Relaxed surfaces of TcTi3O8 (C222)

Miller indices refer to the conventional cell with roughly a = 5.4 Å, b = 9.7 Å, c = 5.4 Å. A slab's termination, or an adsorbate's site, needn't be the most stable one. Unless it was free, the lattice is the bulk crystal's, which may come from another functional.

A (101) slab (96 O, 12 Tc and 36 Ti atoms), relaxed in r2SCAN:
144
Lattice="7.6583 0 0 -0.003 19.036 0 0 0 24.329" pbc="T T F"
O 3.868 5.14 7.164
O 7.615 5.129 7.18
O 1.913 6.803 7.188
O 5.743 6.788 7.239
O 7.614 14.647 7.18
O 3.867 14.658 7.164
O 1.912 16.321 7.188
O 5.741 16.306 7.239
O 3.842 8.983 7.31
O 3.841 18.501 7.31
O 1.911 2.863 7.357
O 5.75 2.914 7.386
Tc 1.917 4.815 7.424
O 7.642 8.952 7.39
O 1.909 12.381 7.357
O 5.748 12.432 7.386
Tc 1.915 14.333 7.424
O 7.641 18.47 7.39
Ti 5.736 4.73 7.526
Ti 5.735 14.248 7.526
Ti 3.862 7.207 7.553
Ti 7.623 7.171 7.577
Ti 3.861 16.725 7.553
Ti 7.621 16.689 7.577
Ti 1.904 2.373 9.074
Ti 5.761 2.351 9.128
Ti 1.903 11.891 9.074
Ti 5.759 11.869 9.128
O 1.884 0.37 9.21
O 5.773 0.385 9.229
O 3.837 1.975 9.212
O 7.653 1.963 9.216
Ti 0.008 9.505 9.17
Tc 3.825 9.496 9.208
O 1.882 9.888 9.21
O 5.771 9.903 9.229
O 3.835 11.493 9.212
O 7.651 11.481 9.216
Ti 0.006 19.023 9.17
Tc 3.823 19.014 9.208
O 1.916 4.405 9.265
O 5.736 4.496 9.297
O -0.001 7.412 9.343
O 3.825 7.427 9.338
O 1.914 13.923 9.265
O 5.734 14.014 9.297
O -0.003 16.93 9.343
O 3.824 16.945 9.338
O 1.927 2.805 11.14
O 5.735 2.773 11.142
O 0 9.08 11.142
O 1.925 12.323 11.14
O 5.734 12.291 11.142
O -0.001 18.598 11.142
Ti 1.913 4.762 11.248
O 0.029 5.149 11.245
O 3.823 9.1 11.226
Ti 1.911 14.28 11.248
O 0.027 14.667 11.245
O 3.822 18.618 11.226
Tc 5.741 4.784 11.272
O 3.796 5.156 11.252
O 1.914 6.754 11.275
O 5.739 6.782 11.304
Ti 0.017 7.146 11.347
Tc 5.739 14.302 11.272
O 3.795 14.674 11.252
O 1.912 16.272 11.275
O 5.738 16.3 11.304
Ti 0.016 16.664 11.347
Ti 3.809 7.145 11.39
Ti 3.807 16.663 11.39
Ti 1.934 2.386 12.939
Ti 1.932 11.904 12.939
O 0.002 2.023 13.023
Ti 5.725 2.387 12.982
O 0 11.541 13.023
Ti 5.723 11.905 12.982
Tc 0.001 0.025 13.056
Ti 3.829 0.003 13.08
O 1.945 0.397 13.076
O 5.712 0.39 13.085
O 3.827 1.995 13.053
O 1.917 4.341 13.102
Tc 0 9.543 13.056
Ti 3.827 9.521 13.08
O 1.943 9.915 13.076
O 5.711 9.908 13.085
O 3.826 11.513 13.053
O 1.916 13.859 13.102
O 5.739 4.322 13.187
O 0.007 7.531 13.187
O 3.815 7.564 13.188
O 5.737 13.84 13.187
O 0.006 17.049 13.187
O 3.813 17.082 13.188
O 1.917 2.668 14.991
O 5.742 2.654 14.986
O 0.006 9.255 15.031
O 1.915 12.186 14.991
O 5.74 12.172 14.986
O 0.004 18.773 15.031
Tc 1.916 4.736 15.121
O 3.858 5.128 15.121
O 7.627 5.143 15.1
O 1.904 6.734 15.117
O 5.747 6.721 15.112
O 3.823 9.163 15.063
Tc 1.915 14.254 15.121
O 3.857 14.646 15.121
O 7.626 14.661 15.1
O 5.746 16.239 15.112
O 1.903 16.252 15.117
O 3.822 18.681 15.063
Ti 5.733 4.746 15.16
Ti 7.641 7.11 15.201
Ti 5.731 14.264 15.16
Ti 7.639 16.628 15.201
Ti 3.839 7.132 15.257
Ti 3.838 16.65 15.257
Ti 1.88 2.447 16.776
Ti 5.778 2.411 16.752
Ti 0.004 9.489 16.803
Ti 5.776 11.929 16.752
Ti 1.879 11.965 16.776
Ti 0.003 19.007 16.803
Tc 3.824 0.056 16.905
O 5.758 4.193 16.939
O 7.65 7.673 16.943
Tc 3.823 9.574 16.905
O 5.757 13.711 16.939
O 7.648 17.191 16.943
O 1.898 4.223 17.018
O 3.833 7.621 16.973
O 1.896 13.741 17.018
O 3.831 17.139 16.973
O 5.784 0.37 17.148
O -0.001 2.029 17.09
O 3.828 2.044 17.143
O 5.783 9.888 17.148
O -0.002 11.547 17.09
O 3.827 11.562 17.143
O 1.873 0.38 17.166
O 1.872 9.898 17.166

A (101) slab (96 O, 12 Tc and 36 Ti atoms), relaxed in r2SCAN:
144
Lattice="7.6583 0 0 -0.003 19.036 0 0 0 26.2435" pbc="T T F"
O 0.039 14.657 7.135
O 3.784 14.656 7.142
O 5.742 16.325 7.115
O 1.911 16.317 7.165
O 5.72 12.385 7.347
O 0.011 18.517 7.258
O 3.812 18.487 7.325
O 1.933 12.431 7.382
Tc 5.743 14.338 7.394
Ti 1.906 14.241 7.495
Ti 0.034 16.744 7.479
Ti 3.789 16.706 7.502
Ti 3.824 0.003 9.116
O 3.829 2.003 9.082
O 7.656 2.011 9.078
O 1.952 9.898 9.127
O 5.699 9.881 9.08
Ti 5.708 11.913 9.077
O 1.948 0.358 9.201
O 5.707 0.35 9.186
O 1.919 4.211 9.243
O 0.001 11.53 9.198
O 3.821 11.532 9.244
Ti 1.963 11.9 9.157
O 5.74 13.938 9.237
Tc -0.002 19.033 9.172
O 5.734 4.186 9.311
O 1.914 14.025 9.268
O 3.824 16.948 9.272
O 7.654 16.957 9.27
Ti 1.928 2.431 9.413
Ti 5.727 2.4 9.431
O 0 7.603 9.375
O 3.823 7.643 9.368
Ti 3.835 9.447 9.449
Tc 7.649 9.547 9.371
Ti 5.749 4.739 11.109
Ti 7.646 7.112 11.112
O 3.834 18.619 11.139
O 1.914 2.646 11.209
O 5.741 2.624 11.211
Tc 1.911 4.726 11.156
O 3.856 5.123 11.183
O 7.625 5.107 11.162
O 1.922 6.713 11.213
O 5.734 6.695 11.197
Ti 3.843 7.1 11.154
O 3.856 9.242 11.21
O 7.634 9.182 11.208
O 1.9 12.306 11.176
O 5.753 12.334 11.184
Ti 5.734 14.22 11.218
Tc 1.91 14.304 11.232
O 3.86 14.677 11.204
O 7.619 14.687 11.202
O 1.908 16.315 11.219
O 5.741 16.301 11.201
Ti 3.849 16.686 11.229
O 7.642 18.631 11.198
Ti 7.614 16.672 11.257
O 1.883 0.359 13.11
O 5.773 0.359 13.134
O 3.828 1.993 13.121
O 7.657 1.978 13.121
Ti 1.9 2.363 13.145
Ti 5.755 2.363 13.098
O 5.747 4.275 13.078
O -0.001 7.605 13.121
O 3.828 7.579 13.122
Ti 7.655 9.47 13.121
Tc 3.826 9.574 13.121
O 1.876 9.944 13.103
O 5.776 9.945 13.14
O 3.826 11.579 13.12
O 7.655 11.556 13.121
Ti 1.876 11.923 13.123
Ti 5.779 11.923 13.119
O 5.746 13.925 13.091
O 3.825 17.006 13.122
O 7.654 17.038 13.121
Tc 3.825 19.023 13.122
Ti 7.654 19.03 13.122
O 1.908 4.275 13.166
O 1.904 13.925 13.151
O 1.915 2.624 15.032
O 5.743 2.646 15.035
O 1.921 6.695 15.046
O 5.733 6.714 15.027
O 0.017 9.179 15.036
O 3.798 9.243 15.032
Ti 1.916 14.219 15.025
Tc 5.74 14.304 15.01
O 0.032 14.686 15.041
O 3.79 14.676 15.039
O 1.91 16.3 15.042
O 5.742 16.314 15.023
Ti 0.035 16.672 14.985
Ti 3.8 16.686 15.014
O 0.008 18.63 15.045
Ti 1.907 4.739 15.134
Tc 5.745 4.726 15.087
O 0.031 5.107 15.082
O 3.8 5.123 15.061
Ti 0.012 7.112 15.133
Ti 3.815 7.1 15.087
O 1.9 12.333 15.058
O 5.753 12.305 15.067
O 3.816 18.618 15.105
Ti 1.929 2.399 16.812
Ti 5.729 2.43 16.83
Ti 3.819 9.447 16.794
O 1.923 4.185 16.933
O -0.001 7.6 16.87
O 3.833 7.643 16.874
Tc 0.004 9.546 16.872
O 5.708 0.357 17.042
O 5.736 4.21 17
O 3.832 11.53 16.998
O 7.651 11.529 17.043
O 1.911 13.936 17.006
O 5.738 14.024 16.974
O 3.827 16.947 16.971
O -0.003 16.955 16.973
Ti 3.833 0.002 17.128
O 1.95 0.349 17.058
O 5.702 9.896 17.116
Ti 5.693 11.899 17.085
Tc 7.652 19.032 17.071
O 0.001 2.01 17.165
O 3.827 2.002 17.162
O 1.954 9.88 17.163
Ti 1.947 11.912 17.166
Ti 5.745 14.24 18.747
Ti 3.863 16.704 18.742
Tc 1.908 14.338 18.848
Ti 7.617 16.742 18.764
O 1.935 12.384 18.896
O 5.72 12.43 18.86
O 3.84 18.485 18.919
O 7.639 18.515 18.985
O 3.868 14.655 19.101
O 7.613 14.655 19.108
O 1.909 16.324 19.13
O 5.74 16.316 19.079

A (111) slab (32 O, 4 Tc and 12 Ti atoms), relaxed in r2SCAN with the first 20 atoms held:
48
Lattice="5.4748 0 0 -2.677 7.1752 0 0 0 27.7626" pbc="T T F"
Ti 4.076 3.579 11.681
Ti 2.737 7.138 11.656
O 4.425 1.652 11.805
O 3.069 5.233 11.813
O 2.344 2.949 12.41
O 1.024 6.483 12.408
Tc 2.677 0.999 12.557
Ti 1.338 4.587 12.557
O 0.929 0.346 13.307
O -0.392 3.94 13.3
O 3.01 1.125 14.507
O 1.653 4.704 14.455
Ti 1.278 0.491 15.233
Ti -0.06 4.05 15.208
O 0.271 2.145 15.366
O -1.05 5.739 15.358
O 3.701 3.395 15.96
O 2.344 7.036 15.962
Ti 4.015 1.499 16.109
Tc 2.677 5.087 16.109
O -1.258 3.616 7.333
O 0.082 0.033 7.408
O 2.944 1.097 8.078
O 1.61 4.688 8.064
Ti 2.768 3.061 8.217
Ti 1.402 6.668 8.253
Ti 1.226 0.462 8.843
O 0.891 2.34 8.767
O -0.477 5.989 8.779
Tc -0.101 4.047 8.889
O 3.613 3.392 9.78
O 2.27 6.979 9.788
O 1.595 0.597 10.867
O 0.29 4.195 10.914
O 2.333 0.878 16.86
O 0.958 4.435 16.89
O 4.404 1.641 18.034
O 3.107 5.254 18.01
Ti 2.701 0.969 18.919
Ti 1.308 4.619 18.904
O 0.315 6.235 18.948
O 1.673 2.677 18.985
Tc -0.094 2 19.593
Ti -1.541 5.56 19.55
O 0.969 0.317 19.711
O -0.398 3.978 19.708
O 3.717 1.357 20.363
O 2.411 5.007 20.354

A (110) slab (48 O, 6 Tc and 18 Ti atoms), relaxed in r2SCAN with the first 32 atoms held:
72
Lattice="7.7014 0 0 0.0854 7.7009 0 0 0 28.4466" pbc="T T F"
O 2.65 2.621 11.681
O 5.588 3.593 11.684
O 6.543 6.472 11.681
O 1.78 7.444 11.684
O 4.087 0.234 12.056
O 6.973 1.212 12.077
O 0.279 4.084 12.056
O 3.165 5.062 12.077
Ti 6.75 2.867 13.041
Ti 1.933 3.843 13.041
Ti 2.942 6.717 13.041
Ti 5.827 7.694 13.041
O 5.519 1.65 14.025
O 0.701 2.626 14.004
O 1.711 5.5 14.025
O 4.594 6.476 14.004
O 2.143 0.186 14.397
O 3.147 3.113 14.4
O 6.037 4.036 14.397
O 7.041 6.964 14.4
Tc 1.905 1.883 15.394
Ti 4.816 2.833 15.394
Tc 5.798 5.734 15.394
Ti 1.008 6.683 15.394
O 0.661 0.654 16.388
O 3.599 1.626 16.39
O 4.554 4.505 16.388
O 7.493 5.477 16.39
O 5.991 2.117 16.762
O 1.176 3.095 16.784
O 2.183 5.968 16.762
O 5.069 6.946 16.784
O 6.062 2.031 7.404
O 1.065 3.157 7.391
O 2.255 5.882 7.403
O 4.959 7.007 7.391
Ti 5.026 0.91 8.369
Ti 7.652 2.164 8.386
Ti 1.218 4.76 8.369
Ti 3.844 6.014 8.386
O 6.412 0.617 9.419
O 7.395 3.58 9.424
O 2.604 4.467 9.419
O 3.587 7.431 9.424
O 1.203 1.187 9.62
O 4.063 2.135 9.599
O 5.096 5.038 9.62
O 0.255 5.986 9.599
Ti 2.871 0.994 10.699
Tc 3.917 3.82 10.683
Ti 6.764 4.844 10.699
Tc 0.109 7.67 10.683
Ti 7.574 1.895 17.734
Ti 3.766 5.745 17.734
Ti 4.77 0.842 17.757
Ti 0.962 4.692 17.757
O 6.445 0.671 18.746
O 2.637 4.522 18.746
O 7.455 3.551 18.768
O 3.647 7.402 18.768
O 4.111 2.116 19.028
O 0.303 5.966 19.028
O 1.16 1.252 19.095
O 5.054 5.103 19.095
Ti 2.666 0.957 20.067
Tc 3.969 3.646 20.072
Ti 6.559 4.807 20.067
Tc 0.161 7.496 20.072
O 2.835 2.462 21.092
O 5.619 3.597 21.072
O 6.728 6.313 21.092
O 1.811 7.448 21.072
